Relaxed structures: Ni5Al3

Films of Ni5Al3 with (100) faces were cut to different thicknesses. Each has the bulk's composition, and bare surfaces. Indices refer to the conventional cell of the ordered crystal (Pbam). The in-plane lattice was held at the bulk's, and all atoms relaxed.

Ni5Al3 (Pbam), relaxed in r2SCAN:
{"group": "Pbam", "cell": {"a": 4.944, "b": 9.791, "c": 3.747}, "sites": [["Al", "2c", 0, 0.5, 0], ["Al", "4h", 0.1845, 0.8608, 0.5], ["Ni", "2a", 0, 0, 0], ["Ni", "4g", 0.0685, 0.2532, 0], ["Ni", "4h", 0.1976, 0.6121, 0.5]]}

Ni5Al3 (Pbam), relaxed in PBEsol:
{"group": "Pbam", "cell": {"a": 4.943, "b": 9.794, "c": 3.737}, "sites": [["Al", "2c", 0, 0.5, 0], ["Al", "4h", 0.1851, 0.8605, 0.5], ["Ni", "2a", 0, 0, 0], ["Ni", "4g", 0.0667, 0.2529, 0], ["Ni", "4h", 0.1987, 0.6123, 0.5]]}

Ni5Al3 (Pbam), relaxed in r2SCAN+rVV10:
{"group": "Pbam", "cell": {"a": 4.933, "b": 9.772, "c": 3.738}, "sites": [["Al", "2c", 0, 0.5, 0], ["Al", "4h", 0.185, 0.8609, 0.5], ["Ni", "2a", 0, 0, 0], ["Ni", "4g", 0.0681, 0.2531, 0], ["Ni", "4h", 0.198, 0.6123, 0.5]]}

The (100) surface of Ni5Al3 (Pbam), 4.9 Å film, relaxed in r2SCAN:
16
Lattice="9.7916 0 0 0 3.7473 0 0 0 17.4352" pbc="T T F"
Ni 8.534 1.874 6.677
Al 6.163 1.874 6.864
Al 0.059 0 7.157
Ni 2.501 0 7.268
Ni 4.946 0 7.793
Ni 7.364 0 7.801
Ni 1.123 1.874 8.185
Al 3.58 1.874 8.359
Al 8.476 1.874 9.076
Ni 6.019 1.874 9.25
Ni 0.05 0 9.642
Ni 2.468 0 9.634
Ni 7.397 0 10.167
Al 4.955 0 10.278
Al 1.267 1.874 10.572
Ni 3.638 1.874 10.759

The (100) surface of Ni5Al3 (Pbam), 4.9 Å film, relaxed in PBEsol:
16
Lattice="9.7936 0 0 0 3.7371 0 0 0 17.4352" pbc="T T F"
Ni 8.53 1.869 6.694
Al 6.156 1.869 6.847
Al 0.074 0 7.135
Ni 2.502 0 7.27
Ni 4.953 0 7.8
Ni 7.37 0 7.794
Ni 1.118 1.869 8.195
Al 3.575 1.869 8.343
Al 8.471 1.869 9.093
Ni 6.015 1.869 9.24
Ni 0.056 0 9.636
Ni 2.473 0 9.641
Ni 7.399 0 10.165
Al 4.97 0 10.3
Al 1.259 1.869 10.589
Ni 3.633 1.869 10.741

The (100) surface of Ni5Al3 (Pbam), 4.9 Å film, relaxed in r2SCAN+rVV10:
16
Lattice="9.7716 0 0 0 3.7378 0 0 0 17.4352" pbc="T T F"
Ni 8.509 1.869 6.678
Al 6.139 1.869 6.865
Al 0.066 0 7.134
Ni 2.5 0 7.261
Ni 4.94 0 7.817
Ni 7.352 0 7.807
Ni 1.122 1.869 8.18
Al 3.572 1.869 8.358
Al 8.458 1.869 9.077
Ni 6.007 1.869 9.255
Ni 0.054 0 9.618
Ni 2.467 0 9.628
Ni 7.386 0 10.175
Al 4.952 0 10.301
Al 1.254 1.869 10.571
Ni 3.623 1.869 10.757

The (100) surface of Ni5Al3 (Pbam), 7.4 Å film, relaxed in r2SCAN:
24
Lattice="9.7916 0 0 0 3.7473 0 0 0 19.9068" pbc="T T F"
Al 6.246 1.874 6.719
Ni 8.617 1.874 6.735
Ni 2.486 0 7.253
Al 0.08 0 7.385
Ni 4.973 0 7.582
Ni 7.374 0 7.833
Al 3.589 1.874 8.244
Ni 1.131 1.874 8.408
Ni 6.037 1.874 9.096
Al 8.483 1.874 9.088
Ni 2.468 0 9.599
Ni 0 0 9.953
Al 4.896 0 9.953
Ni 7.324 0 10.308
Al 1.308 1.874 10.819
Ni 3.755 1.874 10.811
Ni 8.661 1.874 11.499
Al 6.202 1.874 11.663
Ni 2.418 0 12.074
Ni 4.818 0 12.325
Al 9.712 0 12.522
Ni 7.306 0 12.653
Ni 1.175 1.874 13.172
Al 3.546 1.874 13.187

The (100) surface of Ni5Al3 (Pbam), 7.4 Å film, relaxed in PBEsol:
24
Lattice="9.7936 0 0 0 3.7371 0 0 0 19.9068" pbc="T T F"
Al 6.224 1.869 6.695
Ni 8.596 1.869 6.738
Ni 2.474 0 7.27
Al 0.075 0 7.363
Ni 4.957 0 7.579
Ni 7.359 0 7.816
Al 3.572 1.869 8.258
Ni 1.119 1.869 8.414
Ni 6.032 1.869 9.079
Al 8.476 1.869 9.087
Ni 2.464 0 9.618
Ni 0 0 9.953
Al 4.897 0 9.953
Ni 7.329 0 10.289
Al 1.318 1.869 10.819
Ni 3.762 1.869 10.828
Ni 8.675 1.869 11.493
Al 6.221 1.869 11.649
Ni 2.435 0 12.09
Ni 4.837 0 12.328
Al 9.719 0 12.544
Ni 7.319 0 12.637
Ni 1.198 1.869 13.168
Al 3.57 1.869 13.211

The (100) surface of Ni5Al3 (Pbam), 7.4 Å film, relaxed in r2SCAN+rVV10:
24
Lattice="9.7716 0 0 0 3.7378 0 0 0 19.9068" pbc="T T F"
Al 6.222 1.869 6.712
Ni 8.592 1.869 6.735
Ni 2.478 0 7.256
Al 0.078 0 7.384
Ni 4.959 0 7.587
Ni 7.355 0 7.835
Al 3.58 1.869 8.251
Ni 1.128 1.869 8.413
Ni 6.026 1.869 9.092
Al 8.466 1.869 9.087
Ni 2.462 0 9.601
Ni 0 0 9.953
Al 4.886 0 9.953
Ni 7.309 0 10.306
Al 1.305 1.869 10.82
Ni 3.746 1.869 10.814
Ni 8.644 1.869 11.493
Al 6.192 1.869 11.656
Ni 2.417 0 12.072
Ni 4.812 0 12.32
Al 9.694 0 12.523
Ni 7.294 0 12.651
Ni 1.18 1.869 13.172
Al 3.549 1.869 13.195

The (100) surface of Ni5Al3 (Pbam), 9.9 Å film, relaxed in r2SCAN:
32
Lattice="9.7916 0 0 0 3.7473 0 0 0 22.3784" pbc="T T F"
Al 6.167 1.874 6.739
Ni 8.545 1.874 6.688
Al 0.043 0 7.314
Ni 2.45 0 7.263
Ni 4.929 0 7.656
Ni 7.331 0 7.817
Al 3.561 1.874 8.289
Ni 1.097 1.874 8.376
Al 8.464 1.874 9.031
Ni 6.027 1.874 9.123
Ni 2.507 0 9.608
Ni 0.007 0 9.89
Al 4.901 0 10.033
Ni 7.346 0 10.311
Al 1.366 1.874 10.774
Ni 3.8 1.874 10.939
Ni 8.696 1.874 11.439
Al 6.262 1.874 11.605
Ni 2.45 0 12.068
Al 0.005 0 12.345
Ni 4.903 0 12.488
Ni 7.402 0 12.77
Ni 1.131 1.874 13.256
Al 3.568 1.874 13.347
Ni 5.993 1.874 14.003
Al 8.456 1.874 14.09
Ni 2.435 0 14.561
Ni 0.033 0 14.722
Al 4.938 0 15.064
Ni 7.346 0 15.115
Al 1.271 1.874 15.639
Ni 3.649 1.874 15.691

The (100) surface of Ni5Al3 (Pbam), 9.9 Å film, relaxed in PBEsol:
32
Lattice="9.7936 0 0 0 3.7371 0 0 0 22.3784" pbc="T T F"
Al 6.16 1.869 6.716
Ni 8.54 1.869 6.694
Al 0.051 0 7.298
Ni 2.451 0 7.279
Ni 4.928 0 7.647
Ni 7.33 0 7.807
Al 3.556 1.869 8.292
Ni 1.097 1.869 8.387
Al 8.464 1.869 9.034
Ni 6.028 1.869 9.107
Ni 2.504 0 9.624
Ni 0.012 0 9.892
Al 4.904 0 10.028
Ni 7.353 0 10.296
Al 1.373 1.869 10.786
Ni 3.804 1.869 10.942
Ni 8.701 1.869 11.436
Al 6.27 1.869 11.592
Ni 2.456 0 12.082
Al 0.008 0 12.351
Ni 4.909 0 12.486
Ni 7.401 0 12.754
Ni 1.131 1.869 13.272
Al 3.567 1.869 13.345
Ni 5.994 1.869 13.991
Al 8.452 1.869 14.086
Ni 2.433 0 14.572
Ni 0.031 0 14.731
Al 4.948 0 15.08
Ni 7.348 0 15.1
Al 1.264 1.869 15.662
Ni 3.644 1.869 15.684

The (100) surface of Ni5Al3 (Pbam), 9.9 Å film, relaxed in r2SCAN+rVV10:
32
Lattice="9.7716 0 0 0 3.7378 0 0 0 22.3784" pbc="T T F"
Al 6.145 1.869 6.736
Ni 8.522 1.869 6.69
Al 0.044 0 7.314
Ni 2.446 0 7.268
Ni 4.919 0 7.665
Ni 7.315 0 7.823
Al 3.554 1.869 8.298
Ni 1.097 1.869 8.383
Al 8.449 1.869 9.032
Ni 6.017 1.869 9.123
Ni 2.502 0 9.613
Ni 0.009 0 9.89
Al 4.893 0 10.038
Ni 7.333 0 10.31
Al 1.363 1.869 10.777
Ni 3.792 1.869 10.942
Ni 8.678 1.869 11.436
Al 6.249 1.869 11.601
Ni 2.447 0 12.068
Al 0.007 0 12.34
Ni 4.895 0 12.489
Ni 7.388 0 12.765
Ni 1.132 1.869 13.256
Al 3.563 1.869 13.346
Ni 5.983 1.869 13.995
Al 8.44 1.869 14.081
Ni 2.429 0 14.556
Ni 0.033 0 14.714
Al 4.93 0 15.065
Ni 7.332 0 15.11
Al 1.259 1.869 15.643
Ni 3.636 1.869 15.688

The (100) surface of Ni5Al3 (Pbam), 12.4 Å film, relaxed in r2SCAN:
40
Lattice="9.7916 0 0 0 3.7473 0 0 0 24.85" pbc="T T F"
Al 6.185 1.874 6.702
Ni 8.566 1.874 6.709
Ni 2.45 0 7.274
Al 0.048 0 7.367
Ni 4.935 0 7.603
Ni 7.334 0 7.807
Al 3.565 1.874 8.27
Ni 1.102 1.874 8.42
Ni 6.03 1.874 9.083
Al 8.472 1.874 9.052
Ni 2.495 0 9.614
Ni 0.011 0 9.955
Al 4.895 0 9.975
Ni 7.343 0 10.297
Al 1.36 1.874 10.826
Ni 3.8 1.874 10.918
Al 6.267 1.874 11.542
Ni 8.695 1.874 11.471
Ni 2.415 0 12.074
Al 0 0 12.425
Ni 4.896 0 12.425
Ni 7.377 0 12.776
Al 3.525 1.874 13.308
Ni 1.096 1.874 13.379
Ni 5.991 1.874 13.932
Al 8.432 1.874 14.024
Ni 2.448 0 14.553
Al 4.896 0 14.875
Ni 9.781 0 14.895
Ni 7.297 0 15.236
Al 1.32 1.874 15.798
Ni 3.762 1.874 15.767
Ni 8.69 1.874 16.43
Al 6.227 1.874 16.58
Ni 2.457 0 17.043
Ni 4.856 0 17.247
Al 9.744 0 17.483
Ni 7.341 0 17.576
Ni 1.226 1.874 18.141
Al 3.606 1.874 18.148

The (100) surface of Ni5Al3 (Pbam), 12.4 Å film, relaxed in PBEsol:
40
Lattice="9.7936 0 0 0 3.7371 0 0 0 24.85" pbc="T T F"
Al 6.17 1.869 6.683
Ni 8.552 1.869 6.714
Al 0.049 0 7.344
Ni 2.445 0 7.288
Ni 4.927 0 7.599
Ni 7.327 0 7.799
Al 3.553 1.869 8.276
Ni 1.094 1.869 8.426
Ni 6.026 1.869 9.072
Al 8.467 1.869 9.053
Ni 2.489 0 9.63
Ni 0.009 0 9.952
Al 4.893 0 9.974
Ni 7.346 0 10.286
Al 1.362 1.869 10.83
Ni 3.799 1.869 10.926
Al 6.27 1.869 11.534
Ni 8.696 1.869 11.466
Ni 2.419 0 12.088
Al 0 0 12.425
Ni 4.897 0 12.425
Ni 7.375 0 12.762
Al 3.523 1.869 13.316
Ni 1.097 1.869 13.384
Ni 5.995 1.869 13.924
Al 8.432 1.869 14.02
Ni 2.448 0 14.564
Al 4.9 0 14.876
Ni 9.785 0 14.898
Ni 7.305 0 15.22
Al 1.327 1.869 15.797
Ni 3.767 1.869 15.778
Ni 8.699 1.869 16.424
Al 6.24 1.869 16.574
Ni 2.467 0 17.051
Ni 4.866 0 17.251
Al 9.744 0 17.506
Ni 7.348 0 17.562
Ni 1.242 1.869 18.136
Al 3.623 1.869 18.167

The (100) surface of Ni5Al3 (Pbam), 12.4 Å film, relaxed in r2SCAN+rVV10:
40
Lattice="9.7716 0 0 0 3.7378 0 0 0 24.85" pbc="T T F"
Al 6.164 1.869 6.7
Ni 8.544 1.869 6.715
Ni 2.447 0 7.282
Al 0.05 0 7.37
Ni 4.926 0 7.613
Ni 7.319 0 7.815
Al 3.558 1.869 8.281
Ni 1.101 1.869 8.43
Ni 6.02 1.869 9.085
Al 8.457 1.869 9.057
Ni 2.49 0 9.622
Ni 0.011 0 9.958
Al 4.887 0 9.981
Ni 7.33 0 10.299
Al 1.356 1.869 10.832
Ni 3.791 1.869 10.923
Al 6.253 1.869 11.541
Ni 8.677 1.869 11.471
Ni 2.411 0 12.077
Al 0 0 12.425
Ni 4.886 0 12.425
Ni 7.361 0 12.773
Al 3.518 1.869 13.309
Ni 1.095 1.869 13.379
Ni 5.98 1.869 13.927
Al 8.415 1.869 14.018
Ni 2.442 0 14.551
Al 4.885 0 14.869
Ni 9.76 0 14.892
Ni 7.282 0 15.228
Al 1.315 1.869 15.793
Ni 3.751 1.869 15.765
Ni 8.67 1.869 16.42
Al 6.213 1.869 16.569
Ni 2.453 0 17.035
Ni 4.846 0 17.237
Al 9.722 0 17.48
Ni 7.325 0 17.568
Ni 1.228 1.869 18.135
Al 3.607 1.869 18.15
